Relaxed point defects in HgZnTe2 (I-42d)

Each is one defect in a periodic cell, named by the atoms that it adds and removes. Nearby atoms may have rearranged, and its site needn't be the most stable one. Unless it was free, the lattice is the bulk crystal's, which may come from another functional.

One Te vacancy (Hg12Te23Zn12, charge +2), relaxed in r2SCAN+rVV10:
47
Lattice="3.1559 -9.4676 -6.2562 3.1559 9.4676 -6.2562 9.4676 -3.1559 6.2562" pbc="T T T"
Hg 6.337 -3.223 -9.425
Zn 9.799 -0.381 -9.001
Hg 5.948 3.484 -8.996
Te 4.667 -4.871 -7.834
Te 7.842 -1.48 -7.79
Te 4.711 1.354 -7.814
Zn 6.652 -5.93 -6.631
Hg 9.487 -3.203 -6.207
Hg 3.18 -3.065 -6.235
Zn 6.344 0.021 -6.24
Zn 12.597 -0.007 -6.237
Zn 6.298 6.286 -6.243
Hg 9.459 3.136 -6.145
Te 14.001 -4.786 -4.651
Te 11.186 -1.562 -4.697
Te 4.896 -1.531 -4.692
Te 7.741 1.555 -4.668
Te 4.908 4.693 -4.712
Te 7.724 -4.762 -4.628
Zn 6.28 -3.12 -3.17
Zn 12.581 -3.14 -3.173
Hg 3.128 0.055 -3.17
Hg 9.553 -6.343 -3.136
Hg 9.484 0 -3.073
Zn 6.336 3.145 -3.14
Te 11.016 -10.827 -1.599
Te 11.046 -4.565 -1.584
Te 1.626 -1.75 -1.611
Te 7.872 -1.748 -1.59
Te 4.774 1.693 -1.586
Te 11.075 1.747 -1.579
Te 7.891 4.582 -1.579
Te 7.911 -7.989 -1.535
Te 4.792 -4.555 -1.53
Hg 12.233 5.973 -0.382
Zn 9.444 -3.168 -0.052
Hg 6.405 0.005 0.022
Hg 12.604 -0.009 0.004
Zn 9.468 3.142 -0.047
Te 10.883 -7.851 1.502
Te 10.864 -1.597 1.512
Te 4.557 -1.537 1.505
Te 8.053 -4.704 1.559
Te 8.093 1.577 1.551
Zn 9.46 -6.302 3.084
Hg 6.284 -3.146 3.093
Zn 9.5 -0.039 3.072

One Te vacancy (Hg12Te23Zn12, charge -2), relaxed in r2SCAN+rVV10:
47
Lattice="3.1559 -9.4676 -6.2562 3.1559 9.4676 -6.2562 9.4676 -3.1559 6.2562" pbc="T T T"
Hg 7.453 0.039 -11.13
Hg 6.15 -3.051 -9.565
Zn 9.391 -0.304 -9.351
Te 4.909 1.522 -8.072
Te 4.617 -4.756 -7.914
Te 7.792 -1.569 -7.705
Hg 3.255 2.985 -6.372
Zn 6.249 -6.028 -6.327
Zn 6.172 0.057 -6.332
Hg 9.28 3.259 -6.313
Hg 9.59 -3.186 -6.183
Te 14.04 -4.547 -4.894
Te 4.821 -1.539 -4.687
Te 11.233 -1.514 -4.679
Te 7.626 1.576 -4.679
Te 4.826 4.733 -4.727
Te 7.737 -4.658 -4.643
Hg 4.405 -6.435 -4.497
Zn 6.186 -3.16 -3.068
Zn 12.685 -3.165 -3.116
Hg 2.984 -0.11 -3.06
Hg 9.423 0.007 -3.116
Zn 6.188 3.156 -3.102
Hg 9.398 -6.353 -3.047
Te 4.513 -4.723 -1.787
Te 7.696 -8.097 -1.63
Te 10.999 -4.538 -1.579
Te 7.884 4.559 -1.619
Te 7.787 -1.706 -1.538
Te 11.036 1.709 -1.544
Te 4.553 1.763 -1.497
Te 11.191 -10.94 -1.364
Te 1.375 -1.65 -1.413
Zn 3.078 -3.207 -0.166
Zn 9.484 -9.393 -0.094
Zn 9.4 -3.15 -0.002
Zn 9.469 3.178 0.002
Hg 12.446 -6.317 0.123
Hg 6.203 0.051 0.074
Te 8.006 -4.793 1.537
Te 4.576 -1.731 1.549
Te 10.846 -1.558 1.541
Te 8.008 1.609 1.573
Te 10.901 -8.022 1.659
Zn 9.506 -6.342 3.127
Hg 6.49 -3.078 3.249
Zn 9.351 -0.046 3.154

One Te vacancy (Hg12Te23Zn12, charge -1, atomic moments summing to 0.7 μB), relaxed in r2SCAN+rVV10:
47
Lattice="3.1559 -9.4676 -6.2562 3.1559 9.4676 -6.2562 9.4676 -3.1559 6.2562" pbc="T T T"
Hg 7.462 0.084 -11.223
Hg 6.171 -3.123 -9.521
Zn 9.42 -0.29 -9.331
Te 4.907 1.55 -8.07
Te 4.571 -4.787 -7.881
Te 7.777 -1.53 -7.736
Hg 3.24 2.989 -6.365
Zn 6.24 -6.04 -6.335
Zn 6.158 0.075 -6.326
Hg 9.3 3.234 -6.321
Hg 9.555 -3.181 -6.197
Te 14.105 -4.552 -4.839
Te 4.816 -1.527 -4.689
Te 11.22 -1.537 -4.677
Te 7.64 1.574 -4.684
Te 4.837 4.712 -4.717
Te 7.683 -4.672 -4.643
Hg 4.216 -6.469 -4.49
Hg 9.409 -6.347 -3.068
Zn 12.696 -3.156 -3.104
Zn 6.176 -3.141 -3.059
Hg 2.994 -0.076 -3.072
Hg 9.425 0.013 -3.118
Zn 6.213 3.145 -3.1
Zn 12.658 3.143 -3.08
Te 4.532 -4.75 -1.806
Te 7.739 -8.1 -1.624
Te 10.989 -4.523 -1.595
Te 7.879 4.569 -1.604
Te 7.79 -1.702 -1.54
Te 11.037 1.712 -1.539
Te 4.56 1.771 -1.498
Te 11.185 -10.978 -1.375
Te 1.441 -1.653 -1.39
Zn 9.494 -9.44 -0.08
Zn 3.109 -3.254 -0.145
Zn 9.393 -3.149 0.001
Zn 9.503 3.212 0.002
Hg 12.432 -6.26 0.109
Hg 6.229 0.07 0.058
Te 8.016 -4.805 1.537
Te 4.567 -1.7 1.526
Te 10.84 -1.559 1.54
Te 10.92 -8.012 1.65
Te 8.029 1.629 1.564
Zn 9.33 -0.067 3.143
Hg 6.462 -3.093 3.231

One Zn vacancy (Hg12Te24Zn11, charge -2), relaxed in r2SCAN+rVV10:
47
Lattice="3.1559 -9.4676 -6.2562 3.1559 9.4676 -6.2562 9.4676 -3.1559 6.2562" pbc="T T T"
Hg 6.317 -0.007 -12.433
Zn 9.427 -0.095 -9.366
Hg 6.459 -3.09 -9.292
Hg 6.191 3.078 -9.274
Te 4.735 -4.863 -7.834
Te 7.79 -1.261 -7.717
Te 4.826 1.251 -7.722
Hg 9.397 -3.065 -6.364
Hg 3.232 3.051 -6.358
Zn 6.305 -6.313 -6.282
Zn 6.312 6.273 -6.284
Hg 3.251 -3.105 -6.099
Hg 9.374 3.086 -6.106
Te 5.052 -1.46 -4.817
Te 7.562 1.452 -4.827
Te 4.906 -7.871 -4.667
Te 7.724 -4.715 -4.716
Te 11.174 -1.556 -4.704
Te 4.883 4.715 -4.705
Te 14.032 -4.743 -4.649
Zn 6.215 -3.124 -3.193
Hg 3.254 -0.125 -3.188
Hg 9.384 0.132 -3.204
Zn 6.389 3.103 -3.201
Hg 9.449 -6.275 -3.087
Zn 12.644 -3.052 -3.117
Zn 12.621 3.15 -3.132
Hg 9.474 6.304 -3.107
Te 11.061 -10.88 -1.556
Te 7.851 -8.038 -1.575
Te 4.739 -4.606 -1.581
Te 11.089 -4.576 -1.556
Te 7.896 -1.751 -1.613
Te 1.57 -1.727 -1.563
Te 4.734 1.743 -1.592
Te 11.047 1.728 -1.555
Te 7.875 4.567 -1.565
Zn 9.438 -9.457 -0.024
Zn 9.484 -3.143 -0.033
Hg 6.33 -0.005 -0.036
Zn 9.481 3.172 0
Te 8.055 -4.734 1.543
Te 4.58 -1.591 1.538
Te 10.885 -7.895 1.557
Te 10.905 -1.596 1.57
Te 8.043 1.587 1.567
Zn 9.491 -0.001 3.113

One interstitial Te atom (Hg12Te25Zn12, charge -2), loosely relaxed in r2SCAN+rVV10:
49
Lattice="3.1559 -9.4676 -6.2562 3.1559 9.4676 -6.2562 9.4676 -3.1559 6.2562" pbc="T T T"
Hg 6.426 -3.306 -9.705
Zn 9.459 -0.006 -9.381
Te 7.732 -1.432 -7.992
Te 4.798 -4.864 -7.826
Te 4.613 1.592 -7.837
Hg 9.281 -3.23 -6.571
Zn 6.137 -0.027 -6.46
Zn 6.369 -6.297 -6.301
Hg 3.243 -3.153 -6.257
Zn 6.396 6.246 -6.225
Hg 15.628 -3.143 -6.098
Hg 9.46 3.2 -6.105
Hg 3.701 3.023 -5.704
Te 11.126 -1.638 -5.02
Te 7.765 1.297 -4.922
Te 4.954 -7.881 -4.734
Te 7.746 -4.708 -4.712
Te 4.852 -1.494 -4.683
Te 5.645 4.56 -4.389
Te 13.919 -4.254 -4.226
Hg 9.466 -0.388 -3.307
Zn 6.294 -3.129 -3.217
Zn 12.531 3.068 -3.244
Hg 3.219 -6.308 -3.145
Hg 9.454 -6.292 -3.09
Zn 12.259 -2.783 -3.025
Zn 6.828 2.768 -3.002
Hg 9.444 6.258 -3.028
Hg 2.974 -0.197 -2.862
Te 10.367 1.998 -2.378
Te 11.078 -10.86 -1.589
Te 7.846 -8.006 -1.559
Te 4.79 -4.56 -1.61
Te 7.804 -1.719 -1.558
Te 4.782 1.709 -1.613
Te 11.003 -4.52 -1.512
Te 1.398 -1.905 -1.387
Te 8.005 4.5 -1.362
Zn 9.495 -9.412 -0.069
Zn 9.476 -3.017 -0.012
Hg 6.311 0.1 0.076
Te 11.873 2.317 0.292
Zn 9.564 3.464 0.488
Te 10.919 -7.888 1.524
Te 8.089 -4.583 1.521
Te 4.622 -1.567 1.596
Te 10.967 -1.6 1.626
Te 8.076 1.618 1.652
Zn 9.551 0.006 3.139

One interstitial Te atom (Hg12Te25Zn12, charge -1, atomic moments summing to 0.6 μB), loosely relaxed in r2SCAN+rVV10:
49
Lattice="3.1559 -9.4676 -6.2562 3.1559 9.4676 -6.2562 9.4676 -3.1559 6.2562" pbc="T T T"
Hg 6.337 -3.261 -9.705
Zn 9.455 -0.019 -9.351
Te 7.787 -1.453 -7.918
Te 4.806 -4.878 -7.849
Te 4.716 1.579 -7.785
Hg 9.371 -3.218 -6.482
Zn 6.251 -0.015 -6.38
Zn 6.337 -6.292 -6.26
Hg 3.286 -3.134 -6.289
Hg 15.721 -3.146 -6.188
Hg 9.467 3.214 -6.154
Zn 6.375 6.26 -6.22
Hg 3.53 2.92 -5.72
Te 11.213 -1.67 -4.892
Te 7.714 1.472 -4.815
Te 4.941 -7.894 -4.701
Te 7.741 -4.702 -4.699
Te 4.896 -1.507 -4.684
Te 5.404 4.619 -4.428
Te 13.976 -4.326 -4.344
Hg 9.402 -0.347 -3.383
Zn 6.315 -3.122 -3.178
Hg 3.232 -6.279 -3.143
Hg 9.474 6.258 -3.054
Hg 9.398 -6.278 -3.049
Zn 12.43 -2.856 -2.945
Hg 3.069 -0.209 -2.897
Zn 6.611 2.898 -2.939
Te 10.487 2.041 -2.495
Te 11.062 -10.875 -1.57
Te 4.783 -4.54 -1.588
Te 7.828 -1.679 -1.563
Te 7.839 -8.034 -1.516
Te 11.036 -4.538 -1.522
Te 1.449 -1.896 -1.453
Te 4.734 1.694 -1.541
Te 8.013 4.498 -1.397
Zn 9.503 -3.012 -0.072
Zn 9.489 -9.44 -0.033
Hg 6.301 0.058 0.097
Te 11.733 2.21 0.064
Zn 9.456 3.408 0.508
Te 10.981 -7.892 1.472
Te 8.096 -4.559 1.456
Te 4.599 -1.587 1.616
Te 10.912 -1.668 1.693
Te 8.013 1.598 1.708
Zn 9.492 -6.311 2.882
Zn 9.517 0 3.162

One interstitial Hg atom (Hg13Te24Zn12, charge +2), loosely relaxed in r2SCAN+rVV10:
49
Lattice="3.1559 -9.4676 -6.2562 3.1559 9.4676 -6.2562 9.4676 -3.1559 6.2562" pbc="T T T"
Hg 5.99 -2.989 -9.171
Te 4.86 1.213 -8.096
Te 4.653 -4.946 -7.778
Te 7.927 -1.472 -7.846
Zn 6.315 -6.289 -6.256
Zn 6.346 -0.089 -6.316
Hg 4.582 3.105 -6.291
Hg 9.382 -3.174 -6.152
Hg 15.753 -3.086 -6.209
Zn 12.539 0.023 -6.24
Hg 9.426 3.133 -6.235
Te 4.94 -7.894 -4.715
Te 13.951 -4.647 -4.704
Te 4.903 -1.615 -4.744
Te 11.086 -1.505 -4.677
Te 7.583 1.628 -4.746
Te 7.687 -4.756 -4.635
Te 4.91 5.019 -4.496
Hg 3.295 -6.219 -3.218
Zn 12.364 -3.184 -3.184
Hg 9.236 -0.021 -3.2
Zn 6.316 -9.47 -3.137
Hg 9.42 -6.309 -3.05
Zn 6.282 -3.157 -3.119
Zn 6.333 3.251 -3.093
Hg 9.45 6.336 -3.084
Hg 3.427 -0.102 -2.962
Te 10.821 1.994 -1.797
Te 10.963 -10.872 -1.49
Te 7.831 -8.046 -1.543
Te 10.981 -4.579 -1.493
Te 4.712 -4.533 -1.514
Te 1.574 -1.659 -1.528
Te 7.813 -1.724 -1.519
Te 4.78 1.826 -1.539
Te 7.828 4.673 -1.514
Hg 12.567 -6.341 0.039
Zn 9.341 -3.206 0.021
Zn 3.196 -3.04 0.017
Hg 11.11 0.078 -0.012
Zn 9.353 3.259 0.031
Hg 6.328 0.089 0.062
Te 10.852 -7.925 1.588
Te 7.967 -4.768 1.603
Te 4.625 -1.516 1.579
Te 8.055 1.628 1.62
Te 10.759 -1.803 1.793
Zn 9.606 -6.218 3.072
Zn 9.352 -0.023 3.191

One interstitial Hg atom (Hg13Te24Zn12, charge +1, atomic moments summing to 0.6 μB), loosely relaxed in r2SCAN+rVV10:
49
Lattice="3.1559 -9.4676 -6.2562 3.1559 9.4676 -6.2562 9.4676 -3.1559 6.2562" pbc="T T T"
Hg 6.294 0.054 -12.464
Hg 6.103 -3.048 -9.266
Te 5.02 1.15 -8.177
Te 4.675 -4.911 -7.789
Te 7.939 -1.473 -7.828
Zn 6.326 -6.287 -6.275
Zn 6.332 -0.122 -6.295
Hg 4.508 3.1 -6.35
Hg 9.397 -3.174 -6.177
Zn 12.507 0.01 -6.196
Hg 9.408 3.112 -6.21
Te 4.949 -7.876 -4.726
Te 13.969 -4.676 -4.703
Te 4.86 -1.599 -4.717
Te 7.559 1.606 -4.749
Te 7.683 -4.745 -4.641
Te 11.09 -1.532 -4.636
Te 5.027 5.033 -4.478
Hg 3.301 -6.175 -3.231
Hg 9.247 0.003 -3.201
Zn 6.309 -9.459 -3.128
Hg 9.428 -6.293 -3.051
Zn 12.456 -3.159 -3.145
Zn 6.274 -3.145 -3.125
Zn 6.348 3.244 -3.083
Hg 9.461 6.339 -3.071
Hg 3.292 -0.028 -3.029
Te 10.735 2.01 -1.81
Te 4.765 1.81 -1.566
Te 10.946 -10.855 -1.451
Te 7.836 -8.038 -1.533
Te 10.996 -4.552 -1.496
Te 4.733 -4.525 -1.509
Te 1.565 -1.69 -1.519
Te 7.804 -1.711 -1.538
Te 7.848 4.663 -1.498
Hg 12.558 -6.339 0.037
Zn 9.309 -3.21 -0.009
Zn 3.218 -3.025 0.018
Hg 11.25 -0.013 -0.036
Zn 9.371 3.25 0.043
Hg 6.325 0.097 0.058
Te 10.825 -7.901 1.599
Te 7.948 -4.767 1.584
Te 4.638 -1.497 1.591
Te 8.042 1.641 1.623
Te 10.582 -1.846 1.864
Zn 9.523 -6.237 3.114
Zn 9.327 0.017 3.23

One interstitial Zn atom (Hg12Te24Zn13, charge +2), relaxed in r2SCAN+rVV10:
49
Lattice="3.1559 -9.4676 -6.2562 3.1559 9.4676 -6.2562 9.4676 -3.1559 6.2562" pbc="T T T"
Hg 6.307 0.068 -12.418
Hg 6.33 -3.105 -9.305
Te 4.75 -4.868 -7.817
Te 7.928 -1.386 -7.8
Te 4.77 1.42 -7.847
Zn 6.3 -6.286 -6.256
Hg 9.52 -3.109 -6.252
Zn 6.352 0.034 -6.28
Hg 3.161 -3.21 -6.204
Hg 3.368 3.148 -6.189
Te 4.931 -7.85 -4.676
Te 7.757 -4.695 -4.733
Te 14.071 -4.72 -4.66
Te 4.913 -1.55 -4.738
Te 11.241 -1.558 -4.679
Te 7.738 1.608 -4.697
Te 4.933 4.821 -4.648
Zn 6.31 -9.462 -3.152
Zn 6.27 -3.175 -3.221
Hg 9.501 0.04 -3.209
Zn 6.36 3.207 -3.161
Hg 3.24 -6.28 -3.057
Zn 12.643 -3.146 -3.141
Hg 9.508 6.331 -3.058
Hg 9.28 -6.111 -2.892
Hg 3.378 -0.173 -2.886
Te 7.9 -8.089 -1.559
Te 4.763 1.825 -1.574
Te 7.901 4.596 -1.557
Te 11.068 -10.868 -1.536
Te 11.118 -4.563 -1.532
Te 4.803 -4.533 -1.533
Te 1.531 -1.707 -1.524
Te 7.89 -1.699 -1.527
Te 11.103 1.759 -1.52
Zn 9.508 0.034 -0.063
Zn 9.502 -9.456 0.01
Hg 6.361 -6.336 0.008
Zn 9.481 -3.215 0.006
Zn 3.172 -3.135 -0.036
Zn 9.493 3.248 0.004
Hg 6.148 0.032 0.072
Te 10.918 -7.924 1.6
Te 8.037 -4.721 1.575
Te 4.563 -1.618 1.608
Te 10.909 -1.571 1.582
Te 8.048 1.615 1.576
Zn 9.57 -6.239 3.023
Zn 9.473 0.022 3.185

Te in place of one Zn atom (Hg12Te25Zn11, charge +1, atomic moments summing to 0.6 μB), relaxed in r2SCAN+rVV10:
48
Lattice="3.1559 -9.4676 -6.2562 3.1559 9.4676 -6.2562 9.4676 -3.1559 6.2562" pbc="T T T"
Hg 6.331 -3.231 -9.454
Te 4.555 1.738 -8.057
Te 8.185 -1.614 -8.04
Te 4.745 -4.866 -7.816
Te 5.86 -0.463 -6.686
Zn 6.324 -6.292 -6.279
Hg 9.557 -3.306 -6.159
Hg 15.714 -3.163 -6.197
Hg 9.454 3.091 -6.142
Te 4.907 -7.883 -4.737
Te 7.73 -4.761 -4.666
Te 11.149 -1.545 -4.74
Te 7.692 1.499 -4.687
Te 4.96 4.708 -4.735
Te 14.019 -4.735 -4.644
Te 4.644 -1.748 -4.353
Zn 6.441 -9.373 -3.234
Hg 3.337 -6.138 -3.233
Zn 12.556 -3.111 -3.196
Zn 6.355 3.139 -3.153
Hg 9.528 -6.286 -3.075
Hg 9.481 0.036 -3.089
Zn 6.414 -3.203 -3.045
Hg 3.027 0.158 -2.893
Te 11.071 -10.868 -1.558
Te 7.901 -8.002 -1.562
Te 11.04 1.778 -1.557
Te 7.935 4.562 -1.605
Te 4.804 -4.572 -1.486
Te 11.104 -4.543 -1.541
Te 1.519 -1.742 -1.511
Te 7.946 -1.728 -1.541
Te 4.798 1.779 -1.524
Zn 9.443 -9.489 -0.054
Hg 12.56 -6.386 0.027
Zn 9.491 -3.177 -0.002
Zn 3.169 -3.129 -0.026
Hg 6.368 -0.007 0.026
Zn 9.471 3.178 0.002
Hg 12.527 0.092 0.124
Te 4.625 -1.587 1.532
Te 10.816 -7.928 1.565
Te 8.062 -4.731 1.563
Te 10.86 -1.575 1.59
Te 8.064 1.608 1.571
Zn 9.467 -6.3 3.12
Hg 6.364 -3.134 3.145
Zn 9.467 0.035 3.132

Hg in place of one Te atom (Hg13Te23Zn12, charge -2), relaxed in r2SCAN+rVV10:
48
Lattice="3.1559 -9.4676 -6.2562 3.1559 9.4676 -6.2562 9.4676 -3.1559 6.2562" pbc="T T T"
Hg 6.168 -3.101 -9.529
Hg 7.196 1.683 -9.117
Zn 9.359 0.057 -9.017
Te 4.648 -4.844 -7.883
Te 4.624 1.404 -7.822
Te 7.795 -1.586 -7.712
Zn 6.58 -6.076 -6.662
Zn 6.173 -0.035 -6.255
Hg 9.592 -3.167 -6.17
Hg 3.339 -8.703 -5.677
Hg 5.987 -7.834 -4.963
Te 13.981 -4.66 -4.838
Te 7.792 1.547 -4.847
Te 4.886 4.801 -4.772
Te 7.724 -4.672 -4.716
Te 4.796 -1.579 -4.646
Te 11.258 -1.551 -4.638
Zn 6.406 3.179 -3.363
Hg 9.364 -6.359 -3.129
Zn 12.587 -3.288 -3.109
Zn 6.191 -3.192 -3.101
Hg 9.407 -0.024 -3.111
Hg 2.97 -0.081 -3.035
Te 4.831 1.757 -1.849
Te 4.53 -4.678 -1.739
Te 7.87 4.608 -1.676
Te 10.987 -10.864 -1.589
Te 7.781 -1.739 -1.554
Te 11.005 1.765 -1.623
Te 10.975 -4.648 -1.531
Te 7.924 -8.025 -1.374
Te 1.318 -1.612 -1.442
Zn 3.086 -3.097 -0.211
Hg 6.272 -6.07 -0.089
Zn 9.423 3.188 -0.066
Zn 9.403 -3.162 -0.022
Hg 6.166 0.045 0.02
Hg 12.566 0.053 0.01
Zn 9.617 -9.387 0.1
Hg 12.477 -6.41 0.169
Te 10.822 -1.559 1.532
Te 4.305 -1.448 1.543
Te 7.977 1.611 1.496
Te 8.02 -4.689 1.612
Te 11.069 -8.1 1.837
Zn 9.577 -6.337 3.072
Hg 6.216 -2.964 3.054
Zn 9.357 -0.002 3.086

Hg in place of one Te atom (Hg13Te23Zn12, charge -4), relaxed in r2SCAN+rVV10:
48
Lattice="3.1559 -9.4676 -6.2562 3.1559 9.4676 -6.2562 9.4676 -3.1559 6.2562" pbc="T T T"
Hg 6.163 -2.919 -9.707
Hg 7.056 2.13 -9.432
Zn 9.71 -0.264 -9.103
Te 4.591 -4.663 -8.044
Te 7.792 -1.463 -7.814
Te 4.569 1.489 -7.786
Zn 5.84 -6.4 -6.575
Zn 6.2 0.069 -6.326
Hg 9.351 -3.162 -6.08
Hg 3.759 -8.39 -6.02
Te 14.07 -4.354 -4.997
Te 7.498 -4.835 -4.805
Te 7.75 1.56 -4.759
Te 4.809 4.742 -4.758
Hg 6.279 -8.033 -4.659
Te 4.847 -1.566 -4.733
Te 11.233 -1.549 -4.651
Zn 6.315 3.165 -3.261
Hg 9.252 -6.364 -3.15
Zn 6.249 -3.189 -3.145
Zn 12.635 -3.219 -3.116
Hg 9.484 -0.009 -3.076
Hg 9.657 6.123 -3.098
Hg 3.1 -0.099 -3.039
Te 4.599 -4.589 -1.669
Te 4.698 1.825 -1.698
Te 10.943 -10.821 -1.597
Te 10.942 -4.6 -1.615
Te 7.784 -1.708 -1.574
Te 11.013 1.819 -1.553
Te 7.79 4.612 -1.592
Te 1.418 -1.626 -1.424
Te 7.96 -8.091 -1.309
Hg 6.221 -6.182 -0.092
Zn 3.099 -3.151 -0.104
Zn 9.403 -3.129 -0.049
Zn 9.456 3.322 0.01
Hg 12.422 -6.348 0.076
Hg 12.422 -0.071 0.093
Hg 6.044 -0.017 0.051
Zn 9.644 -9.395 0.209
Te 7.918 1.677 1.429
Te 8.181 -4.873 1.519
Te 4.614 -1.857 1.663
Te 10.691 -1.607 1.672
Te 11.183 -8.083 1.845
Zn 9.224 0.126 3.083
Zn 9.673 -6.411 3.157

Hg in place of one Te atom (Hg13Te23Zn12, charge -1, atomic moments summing to 0.6 μB), relaxed in r2SCAN+rVV10:
48
Lattice="3.1559 -9.4676 -6.2562 3.1559 9.4676 -6.2562 9.4676 -3.1559 6.2562" pbc="T T T"
Hg 6.277 -3.146 -9.398
Zn 9.321 0.14 -9.131
Hg 7.457 2.049 -9.039
Te 4.748 1.487 -7.886
Te 4.665 -4.827 -7.816
Te 7.838 -1.505 -7.715
Zn 6.513 -6.133 -6.518
Zn 6.192 0.008 -6.271
Hg 15.641 -3.129 -6.165
Hg 9.488 -3.201 -6.145
Hg 5.277 -8.071 -5.418
Te 7.782 1.577 -4.802
Te 13.917 -4.76 -4.655
Te 4.844 -1.563 -4.668
Te 11.212 -1.568 -4.657
Te 4.878 4.791 -4.741
Te 7.689 -4.761 -4.637
Zn 6.401 3.199 -3.303
Hg 9.462 -6.334 -3.063
Zn 6.233 -3.153 -3.098
Hg 3.085 0.009 -3.081
Hg 9.434 0.017 -3.111
Zn 12.585 -3.151 -3.046
Te 4.589 -4.58 -1.652
Te 4.84 1.79 -1.743
Te 10.983 -10.82 -1.592
Te 1.458 -1.735 -1.626
Te 7.826 -1.715 -1.553
Te 11.034 1.775 -1.597
Te 7.866 4.633 -1.629
Te 11.021 -4.593 -1.489
Te 7.926 -8.028 -1.424
Hg 6.305 -6.118 -0.056
Zn 3.095 -3.092 -0.093
Zn 9.424 3.178 -0.075
Zn 9.425 -3.127 0
Hg 6.249 0.047 0.022
Hg 12.63 0.005 -0.035
Zn 9.566 -9.393 0.123
Hg 12.475 -6.387 0.209
Te 10.866 -1.537 1.545
Te 4.316 -1.355 1.549
Te 8.023 1.613 1.539
Te 8.002 -4.641 1.614
Te 11.056 -8.116 1.819
Zn 9.488 -6.378 2.981
Hg 6.167 -2.957 3.07
Zn 9.45 0.023 3.111

Zn in place of one Te atom (Hg12Te23Zn13, charge -2), relaxed in r2SCAN+rVV10:
48
Lattice="3.1559 -9.4676 -6.2562 3.1559 9.4676 -6.2562 9.4676 -3.1559 6.2562" pbc="T T T"
Hg 6.174 -3.108 -9.461
Hg 7.164 1.764 -9.196
Zn 9.343 0.179 -9.091
Te 4.728 -4.9 -7.828
Te 4.667 1.424 -7.821
Te 7.841 -1.527 -7.746
Zn 6.445 -6.352 -6.412
Zn 6.206 -0.041 -6.257
Hg 9.52 -3.182 -6.142
Hg 3.295 -8.865 -5.814
Zn 5.569 -8.012 -5.015
Te 13.981 -4.675 -4.805
Te 7.787 1.565 -4.829
Te 7.702 -4.737 -4.708
Te 4.834 -1.596 -4.656
Te 11.248 -1.556 -4.656
Te 4.9 4.824 -4.745
Zn 6.39 3.178 -3.324
Hg 9.429 -6.315 -3.127
Zn 6.224 -3.218 -3.104
Zn 12.601 -3.248 -3.105
Hg 9.42 -0.015 -3.119
Hg 3.053 -0.065 -3.034
Te 4.832 1.77 -1.786
Te 4.535 -4.662 -1.726
Te 7.861 4.633 -1.661
Te 10.975 -10.839 -1.606
Te 7.812 -1.749 -1.563
Te 11.019 1.772 -1.628
Te 11.026 -4.63 -1.506
Te 1.353 -1.635 -1.513
Te 7.93 -7.983 -1.412
Zn 3.087 -3.084 -0.194
Hg 6.276 -6.069 -0.078
Zn 9.433 3.199 -0.079
Zn 9.438 -3.146 -0.011
Hg 6.235 0.056 -0.009
Hg 12.596 0.082 0.021
Zn 9.583 -9.378 0.087
Hg 12.535 -6.451 0.146
Te 10.867 -1.551 1.543
Te 4.275 -1.334 1.502
Te 8.021 1.613 1.511
Te 8.007 -4.648 1.611
Te 11.054 -8.093 1.809
Zn 9.552 -6.333 3.032
Hg 6.154 -2.927 3.047
Zn 9.419 0.022 3.108

Zn in place of one Te atom (Hg12Te23Zn13, charge -4), relaxed in r2SCAN+rVV10:
48
Lattice="3.1559 -9.4676 -6.2562 3.1559 9.4676 -6.2562 9.4676 -3.1559 6.2562" pbc="T T T"
Hg 6.197 -2.983 -9.566
Zn 9.454 -0.031 -9.369
Te 4.631 -4.744 -7.976
Te 4.695 1.46 -7.861
Te 7.873 -1.476 -7.814
Zn 5.932 -6.388 -6.416
Zn 6.251 0.007 -6.342
Hg 9.406 -3.164 -6.064
Hg 3.723 -8.916 -5.802
Te 13.987 -4.566 -4.904
Te 7.597 -4.819 -4.76
Te 7.755 1.57 -4.78
Te 4.88 -1.561 -4.706
Te 11.261 -1.535 -4.666
Te 4.846 4.753 -4.739
Zn 5.745 -7.865 -4.632
Hg 3.701 -6.882 -3.472
Zn 6.31 3.137 -3.24
Hg 9.302 -6.358 -3.094
Zn 6.294 -3.19 -3.138
Zn 12.63 -3.215 -3.116
Hg 9.472 0.011 -3.115
Hg 3.113 -0.077 -3.012
Te 4.663 -4.555 -1.62
Te 10.973 -4.588 -1.584
Te 7.824 -1.697 -1.568
Te 4.708 1.815 -1.646
Te 11.029 1.771 -1.551
Te 7.805 4.59 -1.589
Te 11.08 -10.907 -1.498
Te 1.458 -1.721 -1.505
Te 7.912 -8.13 -1.422
Hg 6.303 -6.209 -0.112
Zn 3.152 -3.135 -0.082
Zn 9.435 -3.121 -0.025
Hg 12.576 -0.094 0.024
Hg 6.083 -0.017 0.043
Zn 9.395 3.194 -0.006
Zn 9.614 -9.387 0.076
Hg 12.507 -6.338 0.089
Te 8.093 -4.761 1.539
Te 7.925 1.593 1.499
Te 4.575 -1.737 1.64
Te 10.794 -1.581 1.627
Te 11.017 -7.982 1.746
Zn 9.546 -6.344 3.094
Zn 9.298 0.041 3.12
Hg 6.416 -3.182 3.203
